Relaxed structures from a DFT study of an O vacancy near the interface of SiO2 on the polar faces of 4H-SiC

They can include metastable forms and reference structures, such as a clean host or a free molecule. Learned potentials proposed many of the starting structures, and made any amorphous part.

A periodic cell (C91H8O62Si120, charge -2), relaxed in r2SCAN:
281
Lattice="11.0972 0 0 -0.4268 11.089 0 -0.8096 0.6209 25.9901" pbc="T T T"
C 4.073 4.621 0.506
C 3.175 7.623 0.637
C 8.318 9.015 0.631
C 7.997 1.046 0.707
C 4.951 1.635 0.668
C 0.975 5.316 0.728
C 6.154 6.851 0.705
C 10.889 0.15 0.789
C 1.908 2.393 0.777
C 10.021 3.092 0.818
C 7.049 3.897 0.787
C 9.18 6.08 0.826
C 0.201 8.303 0.794
C 5.328 9.808 0.755
C 2.343 10.564 0.77
Si 3.648 2.903 1.242
Si 2.772 5.852 1.159
Si 7.086 10.292 1.185
Si 6.626 2.176 1.336
Si 5.747 5.148 1.286
Si 7.851 7.354 1.313
Si 4.902 8.068 1.31
Si 1.91 8.82 1.339
Si 9.981 9.511 1.335
Si 1.485 0.672 1.394
Si 0.62 3.594 1.39
Si 8.742 4.341 1.409
Si -0.223 6.603 1.426
Si 4.067 11.033 1.357
Si 9.655 1.383 1.493
C 2.761 5.842 3.127
C 6.615 2.152 3.231
C 3.637 2.9 3.175
C 5.741 5.106 3.205
C 7.885 7.326 3.227
C 4.89 8.08 3.213
C 1.917 8.808 3.234
C 10.017 9.53 3.245
C 7.055 10.315 3.159
C 4.056 11.034 3.242
C 1.492 0.673 3.275
C 9.616 1.398 3.334
C 0.635 3.618 3.272
C 8.744 4.365 3.281
C -0.214 6.58 3.286
Si 6.199 0.424 3.84
Si 5.33 3.387 3.84
Si 2.357 4.128 3.823
Si 4.466 6.344 3.808
Si 1.507 7.073 3.843
Si 6.607 8.578 3.814
Si 3.207 1.178 3.857
Si 0.225 1.899 3.917
Si 8.31 2.637 3.89
Si 10.455 4.852 3.889
Si 7.444 5.605 3.85
Si 9.585 7.815 3.871
Si 3.623 9.306 3.857
Si 0.628 10.028 3.871
Si 8.737 10.752 3.877
C 6.181 0.412 5.749
C 2.354 4.121 5.742
C 4.462 6.34 5.729
C 1.501 7.071 5.748
C 6.599 8.564 5.732
C 3.197 1.168 5.766
C 0.21 1.896 5.799
C 8.305 2.628 5.776
C 5.323 3.372 5.75
C 10.451 4.849 5.775
C 7.449 5.595 5.752
C 9.592 7.807 5.767
C 3.615 9.3 5.761
C 0.629 10.027 5.776
C 8.733 10.753 5.773
Si 1.492 0.665 6.4
Si 9.586 1.392 6.382
Si 6.594 2.132 6.376
Si 3.625 2.888 6.386
Si 0.649 3.628 6.381
Si 8.732 4.36 6.37
Si 5.739 5.107 6.357
Si 2.772 5.843 6.378
Si -0.21 6.579 6.368
Si 7.872 7.327 6.356
Si 4.894 8.065 6.363
Si 1.916 8.796 6.384
Si 10.017 9.53 6.391
Si 7.024 10.275 6.387
Si 4.049 11.022 6.385
C 7.869 7.334 8.243
C 1.486 0.671 8.297
C 9.584 1.392 8.263
C 6.588 2.127 8.268
C 3.62 2.887 8.294
C 0.65 3.629 8.266
C 8.737 4.358 8.256
C 5.732 5.113 8.25
C 2.765 5.843 8.285
C -0.208 6.584 8.253
C 4.893 8.065 8.269
C 1.913 8.797 8.284
C 10.017 9.537 8.285
C 7.021 10.28 8.289
C 4.043 11.021 8.291
Si 6.998 3.859 8.841
Si 9.167 6.115 8.832
Si 7.88 0.918 8.918
Si 4.889 1.652 8.941
Si 1.915 2.403 8.927
Si 10.043 3.109 8.855
Si 4.039 4.611 8.921
Si 1.058 5.349 8.912
Si 6.169 6.833 8.891
Si 3.195 7.567 8.917
Si 0.203 8.304 8.903
Si 8.302 9.048 8.905
Si 5.316 9.785 8.921
Si 2.338 10.524 8.916
Si -0.658 11.267 8.91
C 10.051 3.1 10.722
C 6.988 3.853 10.7
C 9.164 6.122 10.687
C 7.881 0.926 10.836
C 1.911 2.413 10.838
C 4.04 4.613 10.834
C 1.054 5.347 10.828
C 6.17 6.833 10.795
C 3.195 7.571 10.83
C 0.196 8.3 10.799
C 8.298 9.05 10.805
C 5.312 9.787 10.834
C 2.33 10.527 10.811
C -0.665 11.275 10.806
C 4.883 1.652 10.876
Si 8.734 4.358 11.119
Si 1.473 0.678 11.416
Si 5.773 5.094 11.402
Si -0.258 6.565 11.407
Si 7.885 7.303 11.399
Si 1.898 8.802 11.425
Si 10.014 9.545 11.405
Si 7.023 10.282 11.448
Si 9.592 1.429 11.461
Si 6.606 2.168 11.46
Si 3.604 2.903 11.506
Si 0.603 3.623 11.464
Si 2.766 5.846 11.461
Si 4.904 8.061 11.47
Si 4.023 11 11.485
C 8.736 4.337 12.847
C 1.475 0.674 13.277
C 5.813 5.079 13.287
C -0.288 6.534 13.311
C 7.899 7.271 13.3
C 1.876 8.794 13.305
C 10.014 9.558 13.279
C 7.019 10.278 13.343
C 9.582 1.451 13.444
C 6.616 2.176 13.399
C 0.562 3.624 13.419
C 2.779 5.857 13.373
C 4.915 8.053 13.419
C 4.018 10.978 13.413
C 3.579 2.918 13.477
Si 7.633 5.439 13.822
Si 8.353 2.874 13.907
Si 10.195 4.793 13.872
Si 4.548 6.296 13.934
Si 1.416 7.071 13.907
Si 9.594 7.815 13.859
Si 0.615 10.042 13.894
Si 8.727 10.777 13.946
Si 6.167 0.426 13.976
Si 3.159 1.144 13.973
Si 0.222 1.873 13.996
Si 5.344 3.411 13.973
Si 6.658 8.525 13.974
Si 3.553 9.213 14.043
Si 2.24 4.193 14.053
C 8.718 4.403 15.173
H 1.256 7.146 15.355
O 9.532 7.944 15.495
O 0.663 10.208 15.544
O 6.052 0.423 15.595
O 2.947 1.022 15.607
O 5.499 3.622 15.611
O 4.769 6.161 15.57
O 6.978 8.561 15.612
O 8.73 10.513 15.582
O 0.418 1.658 15.663
O 1.981 4.473 15.674
O 3.321 8.935 15.665
Si 8.477 9.001 16.147
Si 1.518 0.544 16.229
H 8.699 4.444 16.259
Si 5.165 4.91 16.535
H 10.358 1.744 17.09
Si 2.375 5.122 17.114
O 2.423 6.739 17.114
Si 3.059 8.238 17.123
Si 6.187 0.747 17.157
O 7.417 1.775 17.343
O 3.858 4.56 17.423
O 4.844 1.475 17.718
O 6.247 5.283 17.671
O 8.73 8.939 17.717
O 4.515 8.171 17.81
O 1.198 11.5 17.83
O 6.028 10.408 17.891
O 9.985 1.523 17.954
O 2.06 9.1 18.063
O 1.468 4.572 18.336
Si 8.579 2.142 18.408
O 8.689 3.766 18.525
O 8.91 6.46 18.717
Si 5.541 9.066 18.668
Si 1.439 10.316 18.941
Si 8.362 7.971 18.958
Si 4.51 2.211 19.13
O 6.75 8.069 19.065
O 2.945 2.59 19.273
Si 5.844 5.034 19.265
O 5.438 3.481 19.412
Si 8.664 5.056 19.509
O 0.022 9.996 19.63
Si 1.835 3.69 19.668
H 4.796 5.935 19.733
O 8.144 1.453 19.801
O 4.807 9.543 20.009
O 4.939 1.144 20.246
O 0.477 2.984 20.203
O 7.186 5.215 20.15
O 2.46 10.667 20.163
O 9.033 8.556 20.286
O 9.749 4.83 20.672
Si 4.009 10.769 20.684
Si 10.07 9.67 20.826
O 2.397 4.631 20.885
Si 8.624 1.13 21.315
Si -0.557 3.57 21.331
O 9.224 10.963 21.285
O 9.494 2.432 21.776
O 1.046 6.678 21.786
O -0.215 9.013 22.056
O 7.279 0.891 22.185
Si 1.635 5.222 22.207
O 4.412 10.715 22.233
O 0.386 4.194 22.505
Si 0.175 7.628 22.778
Si 5.619 11.399 23.114
O 9.938 6.789 23.183
O 2.527 5.432 23.527
O 5.304 1.44 23.99
O 8.794 4.504 24.089
O 1.086 7.908 24.08
O 4.152 3.652 24.215
O 3.846 8.029 24.241
O 6.158 10.331 24.151
O 5.103 5.935 24.331
O 2.374 10.078 24.341
O 8.595 10.83 24.295
O 2.679 1.551 24.368
O 9.987 2.257 24.418
O 0.026 11.287 24.353
Si 9.545 5.915 24.477
Si 3.719 5.143 24.611
Si 7.557 9.471 24.562
Si 5.408 7.546 24.719
Si 4.123 2.171 24.785
Si 2.426 8.518 24.773
Si 10.112 0.706 24.91
Si 1.525 11.307 24.916
Si 8.846 3.2 25.075
O 7.534 2.166 25.307
O -0.135 5.697 25.289
O 8.47 6.746 25.359
H 1.014 3.019 25.672
H 6.284 4.528 25.682
H -0.638 8.872 25.687
H 4.484 10.421 25.65

A periodic cell (C91H8O62Si120, charge -1, net moment 1 μB), relaxed in r2SCAN:
281
Lattice="11.0972 0 0 -0.4268 11.089 0 -0.8096 0.6209 25.9901" pbc="T T T"
C 4.072 4.623 0.505
C 3.173 7.622 0.637
C 7.985 1.037 0.715
C 4.945 1.633 0.666
C 0.972 5.31 0.726
C 6.156 6.852 0.716
C 8.303 9.009 0.655
C 10.877 0.137 0.783
C 1.9 2.388 0.769
C 10.018 3.075 0.806
C 7.045 3.889 0.785
C 9.179 6.073 0.823
C 0.195 8.297 0.795
C 5.321 9.808 0.763
C 2.337 10.562 0.765
Si 3.641 2.9 1.236
Si 2.766 5.85 1.157
Si 7.071 10.295 1.206
Si 6.618 2.171 1.339
Si 5.747 5.14 1.285
Si 7.848 7.336 1.335
Si 4.896 8.071 1.316
Si 1.906 8.819 1.338
Si 9.979 9.505 1.342
Si 1.477 0.665 1.387
Si 0.615 3.587 1.384
Si 8.741 4.329 1.402
Si -0.224 6.596 1.425
Si 4.057 11.033 1.357
Si 9.648 1.372 1.492
C 2.758 5.84 3.125
C 6.61 2.148 3.234
C 3.631 2.897 3.171
C 5.737 5.105 3.202
C 7.883 7.321 3.237
C 4.885 8.075 3.216
C 1.912 8.806 3.233
C 10.011 9.524 3.248
C 7.048 10.309 3.168
C 4.049 11.032 3.242
C 1.485 0.67 3.27
C 9.611 1.392 3.333
C 0.63 3.612 3.267
C 8.742 4.36 3.276
C -0.216 6.575 3.286
Si 6.189 0.422 3.845
Si 5.323 3.385 3.839
Si 2.352 4.125 3.819
Si 4.46 6.341 3.813
Si 1.504 7.072 3.842
Si 6.601 8.574 3.822
Si 3.2 1.177 3.855
Si 0.221 1.896 3.916
Si 8.308 2.633 3.889
Si 10.453 4.848 3.888
Si 7.443 5.6 3.852
Si 9.585 7.81 3.877
Si 3.617 9.304 3.859
Si 0.625 10.026 3.872
Si 8.734 10.748 3.881
C 5.321 3.377 5.748
C 2.351 4.124 5.739
C 4.46 6.343 5.729
C 1.5 7.073 5.747
C 6.596 8.567 5.735
C 6.179 0.415 5.751
C 3.194 1.171 5.764
C 0.208 1.898 5.797
C 8.304 2.631 5.775
C 10.45 4.851 5.773
C 7.448 5.596 5.751
C 9.592 7.808 5.77
C 3.613 9.303 5.762
C 0.628 10.029 5.775
C 8.731 10.755 5.775
Si 1.489 0.668 6.399
Si 9.585 1.394 6.382
Si 6.593 2.135 6.375
Si 3.621 2.891 6.385
Si 0.647 3.629 6.379
Si 8.733 4.362 6.371
Si 5.736 5.11 6.358
Si 2.77 5.844 6.378
Si -0.211 6.58 6.368
Si 7.87 7.329 6.358
Si 4.892 8.067 6.365
Si 1.913 8.798 6.385
Si 10.016 9.532 6.393
Si 7.023 10.277 6.389
Si 4.046 11.025 6.386
C 5.731 5.112 8.249
C 7.867 7.334 8.242
C 1.484 0.671 8.296
C 9.582 1.392 8.261
C 6.586 2.127 8.265
C 3.618 2.887 8.291
C 0.648 3.629 8.264
C 8.735 4.359 8.255
C 2.764 5.843 8.284
C -0.208 6.584 8.251
C 4.891 8.065 8.269
C 1.911 8.798 8.283
C 10.015 9.537 8.285
C 7.02 10.281 8.289
C 4.04 11.021 8.29
Si 6.996 3.859 8.841
Si 9.166 6.116 8.83
Si 7.878 0.918 8.917
Si 4.887 1.653 8.941
Si 1.914 2.402 8.926
Si 10.043 3.108 8.853
Si 4.038 4.61 8.92
Si 1.057 5.348 8.912
Si 6.168 6.832 8.89
Si 3.193 7.567 8.917
Si 0.202 8.303 8.903
Si 8.301 9.047 8.905
Si 5.314 9.785 8.922
Si 2.336 10.524 8.916
Si -0.66 11.267 8.909
C 10.052 3.096 10.719
C 6.986 3.849 10.696
C 9.163 6.12 10.684
C 7.879 0.923 10.833
C 1.909 2.41 10.837
C 4.039 4.611 10.833
C 1.052 5.344 10.827
C 6.167 6.831 10.793
C 3.194 7.569 10.829
C 0.195 8.297 10.799
C 8.297 9.046 10.805
C 5.311 9.785 10.833
C 2.329 10.525 10.81
C -0.666 11.275 10.806
C 4.882 1.651 10.876
Si 8.733 4.355 11.112
Si 1.473 0.676 11.416
Si 5.772 5.094 11.398
Si -0.257 6.563 11.406
Si 7.883 7.3 11.397
Si 1.898 8.8 11.426
Si 10.014 9.544 11.405
Si 7.022 10.28 11.448
Si 9.588 1.426 11.459
Si 6.607 2.165 11.459
Si 3.602 2.902 11.507
Si 0.604 3.623 11.462
Si 2.765 5.845 11.462
Si 4.902 8.061 11.47
Si 4.023 10.999 11.486
C 8.737 4.339 12.838
C 1.475 0.678 13.275
C 5.814 5.081 13.283
C -0.287 6.535 13.311
C 7.899 7.271 13.297
C 1.877 8.797 13.303
C 10.014 9.559 13.278
C 7.019 10.279 13.34
C 9.582 1.452 13.443
C 6.618 2.177 13.396
C 0.563 3.626 13.418
C 2.78 5.859 13.372
C 4.917 8.055 13.417
C 4.018 10.98 13.412
C 3.581 2.921 13.475
Si 7.635 5.439 13.813
Si 8.354 2.879 13.896
Si 10.194 4.793 13.865
Si 4.551 6.299 13.936
Si 1.419 7.074 13.908
Si 9.594 7.816 13.863
Si 0.615 10.046 13.895
Si 8.727 10.776 13.946
Si 6.167 0.427 13.976
Si 3.16 1.147 13.974
Si 0.223 1.874 14.002
Si 5.346 3.413 13.976
Si 6.659 8.527 13.976
Si 3.554 9.216 14.044
Si 2.242 4.196 14.054
C 8.718 4.407 15.165
H 1.258 7.151 15.355
O 9.533 7.947 15.496
O 0.664 10.213 15.543
O 6.057 0.428 15.593
O 2.949 1.025 15.606
O 5.507 3.626 15.609
O 4.78 6.163 15.568
O 6.981 8.563 15.611
O 8.73 10.517 15.58
O 0.422 1.662 15.664
O 1.977 4.481 15.671
O 3.321 8.938 15.662
Si 1.521 0.546 16.232
Si 8.479 9.005 16.15
H 8.698 4.446 16.251
Si 5.171 4.913 16.536
H 10.371 1.752 17.105
Si 2.379 5.127 17.113
O 2.43 6.744 17.108
Si 3.065 8.242 17.123
Si 6.198 0.75 17.157
O 7.426 1.782 17.334
O 3.861 4.561 17.416
O 4.855 1.472 17.723
O 6.255 5.286 17.669
O 8.738 8.947 17.718
O 4.524 8.176 17.802
O 1.202 11.503 17.831
O 6.045 10.409 17.884
O 9.99 1.52 17.963
O 2.067 9.104 18.063
O 1.475 4.578 18.336
Si 8.583 2.145 18.407
O 8.701 3.769 18.527
O 8.922 6.467 18.714
Si 5.552 9.069 18.66
Si 1.447 10.319 18.943
Si 8.37 7.976 18.957
Si 4.522 2.216 19.131
O 6.758 8.069 19.061
O 2.958 2.596 19.271
Si 5.857 5.038 19.266
O 5.453 3.485 19.409
Si 8.677 5.063 19.506
O 0.031 10 19.636
Si 1.848 3.695 19.665
H 4.807 5.937 19.734
O 8.138 1.45 19.796
O 4.818 9.55 20
O 7.199 5.221 20.15
O 0.491 2.989 20.201
O 2.469 10.672 20.164
O 4.947 1.152 20.255
O 9.035 8.564 20.289
O 9.767 4.845 20.668
Si 4.019 10.772 20.676
Si 10.075 9.678 20.826
O 2.408 4.638 20.883
Si 8.634 1.141 21.305
Si -0.544 3.58 21.323
O 9.23 10.97 21.294
O 9.499 2.447 21.757
O 1.047 6.681 21.786
O -0.221 9.017 22.065
O 7.302 0.901 22.203
Si 1.644 5.226 22.203
O 4.434 10.708 22.227
O 0.395 4.198 22.506
Si 0.18 7.631 22.777
Si 5.62 11.422 23.101
O 9.937 6.801 23.195
O 2.544 5.447 23.52
O 5.29 1.454 23.972
O 8.799 4.491 24.096
O 1.101 7.909 24.077
O 4.172 3.669 24.226
O 6.152 10.373 24.169
O 5.115 5.966 24.341
O 3.873 8.069 24.259
O 2.378 10.09 24.34
O 8.64 10.662 24.329
O 0.022 11.283 24.348
O 2.669 1.567 24.37
O 9.914 2.182 24.381
Si 9.549 5.905 24.476
Si 3.729 5.159 24.607
Si 5.412 7.568 24.749
Si 7.455 9.464 24.663
Si 4.117 2.181 24.779
Si 2.432 8.53 24.772
Si 10.092 0.647 24.904
Si 1.521 11.315 24.909
Si 8.829 3.171 25.064
O 7.511 2.143 25.313
O -0.133 5.689 25.289
O 8.477 6.754 25.355
H 1.008 3.014 25.664
H 6.276 4.517 25.68
H -0.635 8.871 25.689
H 4.477 10.424 25.659

A periodic cell (C91H8O62Si120, charge +2), relaxed in r2SCAN:
281
Lattice="11.0972 0 0 -0.4268 11.089 0 -0.8096 0.6209 25.9901" pbc="T T T"
C 4.091 4.61 0.462
C 4.966 1.619 0.643
C 3.175 7.639 0.611
C 7.073 3.859 0.725
C 0.949 5.339 0.693
C 6.182 6.883 0.671
C 8.282 9.136 0.72
C 10.912 0.187 0.755
C 7.964 0.839 0.838
C 1.916 2.418 0.762
C 10.025 3.113 0.751
C 9.166 6.146 0.751
C 0.189 8.341 0.777
C 5.337 9.817 0.831
C 2.346 10.591 0.756
Si 2.762 5.853 1.134
Si 3.667 2.886 1.247
Si 6.643 2.121 1.31
Si 5.765 5.076 1.281
Si 7.888 7.407 1.323
Si 1.902 8.852 1.346
Si 1.504 0.696 1.409
Si 9.642 1.378 1.449
Si 0.651 3.619 1.42
Si 8.74 4.382 1.354
Si -0.228 6.638 1.412
Si 4.861 8.114 1.355
Si 10.016 9.569 1.386
Si 4.058 11.05 1.389
Si 7.01 10.274 1.527
C 2.757 5.842 3.086
C 6.632 2.138 3.203
C 3.647 2.901 3.156
C 8.755 4.38 3.218
C 5.75 5.116 3.16
C 7.879 7.348 3.202
C 4.889 8.065 3.217
C 1.918 8.819 3.22
C 1.494 0.688 3.268
C 9.62 1.415 3.292
C 0.635 3.627 3.26
C -0.222 6.596 3.256
C 10.019 9.556 3.254
C 7.03 10.278 3.341
C 4.053 11.04 3.254
Si 5.342 3.379 3.832
Si 2.365 4.132 3.825
Si 7.46 5.614 3.838
Si 4.453 6.335 3.816
Si 1.505 7.083 3.839
Si 6.177 0.438 3.911
Si 3.206 1.185 3.879
Si 0.222 1.906 3.925
Si 8.32 2.648 3.878
Si 10.455 4.869 3.886
Si 9.59 7.833 3.885
Si 6.593 8.55 3.905
Si 3.616 9.312 3.882
Si 0.638 10.044 3.894
Si 8.749 10.775 3.93
C 5.332 3.385 5.724
C 2.356 4.131 5.722
C 7.455 5.606 5.722
C 4.462 6.342 5.711
C 1.502 7.079 5.727
C 6.177 0.43 5.777
C 3.198 1.18 5.764
C 0.211 1.908 5.787
C 8.311 2.643 5.753
C 10.453 4.862 5.752
C 9.591 7.821 5.758
C 6.595 8.554 5.77
C 3.621 9.306 5.762
C 0.636 10.039 5.774
C 8.742 10.772 5.79
Si 1.492 0.679 6.415
Si 9.591 1.411 6.401
Si 6.602 2.15 6.391
Si 3.629 2.9 6.392
Si 0.649 3.639 6.384
Si 8.739 4.371 6.373
Si 5.743 5.116 6.359
Si 2.771 5.849 6.384
Si -0.208 6.589 6.373
Si 7.878 7.328 6.382
Si 4.889 8.063 6.394
Si 1.917 8.802 6.398
Si 10.024 9.543 6.413
Si 7.027 10.284 6.416
Si 4.046 11.032 6.413
C 8.739 4.366 8.241
C 5.737 5.118 8.235
C -0.205 6.59 8.241
C 7.874 7.335 8.244
C 1.485 0.678 8.291
C 9.584 1.402 8.261
C 6.592 2.137 8.262
C 3.624 2.894 8.28
C 0.651 3.637 8.253
C 2.767 5.849 8.273
C 4.891 8.065 8.273
C 1.914 8.801 8.278
C 10.019 9.542 8.285
C 7.023 10.285 8.293
C 4.041 11.025 8.293
Si 7.001 3.867 8.848
Si 9.172 6.119 8.839
Si 7.881 0.925 8.93
Si 4.891 1.66 8.949
Si 1.918 2.41 8.929
Si 10.046 3.116 8.86
Si 4.043 4.617 8.923
Si 1.06 5.354 8.916
Si 6.173 6.835 8.901
Si 3.193 7.57 8.929
Si 0.204 8.307 8.912
Si 8.305 9.051 8.918
Si 5.316 9.787 8.936
Si 2.336 10.528 8.926
Si -0.658 11.274 8.919
C 10.053 3.101 10.715
C 6.989 3.855 10.693
C 9.168 6.122 10.682
C 7.881 0.927 10.832
C 1.911 2.416 10.828
C 4.043 4.616 10.824
C 1.055 5.349 10.82
C 6.171 6.832 10.791
C 3.196 7.571 10.826
C 0.196 8.3 10.795
C 8.299 9.049 10.805
C 5.313 9.786 10.832
C 2.328 10.528 10.805
C -0.666 11.279 10.803
C 4.884 1.656 10.869
Si 8.735 4.359 11.12
Si 1.474 0.681 11.416
Si 5.775 5.097 11.406
Si -0.254 6.565 11.412
Si 7.886 7.302 11.405
Si 1.898 8.803 11.428
Si 10.016 9.547 11.411
Si 9.588 1.43 11.466
Si 6.608 2.168 11.464
Si 3.604 2.908 11.505
Si 0.606 3.628 11.463
Si 2.767 5.848 11.466
Si 4.905 8.061 11.477
Si 7.023 10.283 11.456
Si 4.023 11.001 11.485
C 8.737 4.341 12.841
C 1.475 0.682 13.268
C 5.815 5.081 13.286
C -0.285 6.536 13.311
C 7.902 7.272 13.299
C 1.877 8.798 13.297
C 10.015 9.561 13.278
C 7.02 10.28 13.342
C 9.581 1.453 13.439
C 6.618 2.176 13.395
C 0.562 3.629 13.409
C 2.781 5.859 13.368
C 4.919 8.052 13.415
C 4.016 10.98 13.399
C 3.582 2.925 13.459
Si 7.636 5.44 13.819
Si 8.354 2.88 13.899
Si 10.195 4.795 13.867
Si 4.55 6.296 13.94
Si 1.42 7.076 13.908
Si 9.597 7.818 13.867
Si 0.618 10.048 13.891
Si 6.162 0.426 13.973
Si 3.164 1.152 13.959
Si 0.221 1.879 13.996
Si 5.344 3.411 13.974
Si 2.242 4.194 14.046
Si 6.66 8.526 13.979
Si 3.555 9.214 14.035
Si 8.728 10.778 13.95
C 8.72 4.407 15.166
H 1.26 7.155 15.355
O 9.537 7.95 15.499
O 0.676 10.222 15.535
O 6.019 0.419 15.587
O 2.959 1.047 15.59
O 5.491 3.61 15.61
O 4.767 6.147 15.573
O 6.982 8.561 15.613
O 3.325 8.922 15.648
O 8.729 10.519 15.585
O 0.416 1.67 15.657
O 1.974 4.467 15.663
Si 1.53 0.564 16.204
Si 8.48 9.005 16.151
H 8.704 4.448 16.253
Si 5.152 4.892 16.538
Si 6.181 0.722 17.148
H 10.355 1.697 17.127
Si 2.366 5.108 17.105
O 2.415 6.723 17.114
Si 3.066 8.215 17.098
O 7.399 1.769 17.314
O 3.844 4.537 17.427
O 6.232 5.251 17.684
O 8.73 8.937 17.724
O 1.649 0.44 17.803
O 4.845 1.411 17.776
O 4.53 8.134 17.774
O 6.06 10.38 17.863
O 9.962 1.488 17.987
O 2.074 9.096 18.03
O 1.451 4.548 18.327
Si 8.548 2.123 18.387
O 8.672 3.741 18.537
Si 5.552 9.038 18.619
O 8.899 6.445 18.713
Si 1.428 10.314 18.869
Si 8.363 7.959 18.951
O 6.755 8.064 19.089
Si 4.497 2.181 19.161
O 2.927 2.553 19.284
Si 5.816 5.007 19.27
O 5.42 3.452 19.451
Si 8.629 5.046 19.492
O -0.023 10.021 19.505
Si 1.808 3.647 19.634
H 4.767 5.907 19.745
O 8.073 1.429 19.783
O 4.781 9.531 19.942
O 2.403 10.63 20.148
O 0.444 2.953 20.192
O 7.161 5.202 20.159
O 4.879 1.129 20.33
O 9.062 8.526 20.293
Si 3.952 10.717 20.619
O 9.713 4.826 20.676
Si 10.085 9.695 20.726
O 2.354 4.578 20.887
Si 8.596 1.095 21.261
Si -0.61 3.541 21.28
O 9.218 10.949 21.266
O 9.437 2.409 21.765
O 1.057 6.651 21.81
O -0.081 9.114 21.941
O 7.28 0.779 22.208
Si 1.578 5.156 22.176
O 4.363 10.552 22.19
O 0.308 4.168 22.506
Si 0.241 7.738 22.672
Si 5.561 11.257 22.997
O 9.919 7.08 23.146
O 2.477 5.297 23.538
O 5.282 1.252 23.982
O 8.888 4.716 23.959
O 1.11 7.956 24.037
O 6.185 10.09 24.023
O 4.345 3.608 24.202
O 5.031 5.953 24.244
O 3.847 8.166 24.194
O 9.945 2.275 24.345
O 2.407 10.159 24.341
O 8.744 10.726 24.281
O 0.071 11.37 24.301
O 2.681 1.639 24.357
Si 9.516 6.189 24.386
Si 3.676 5.008 24.567
Si 4.178 2.116 24.758
Si 2.373 8.615 24.769
Si 10.185 0.74 24.9
Si 5.001 7.38 24.924
Si 1.552 11.387 24.908
Si 9.403 3.605 24.975
Si 7.331 10.583 25.062
O -0.255 5.693 25.265
O 8.385 6.947 25.273
O 7.438 1.112 25.428
H 6.301 4.472 25.62
H 1.065 3.032 25.654
H -0.654 8.947 25.67
H 4.585 10.474 25.729
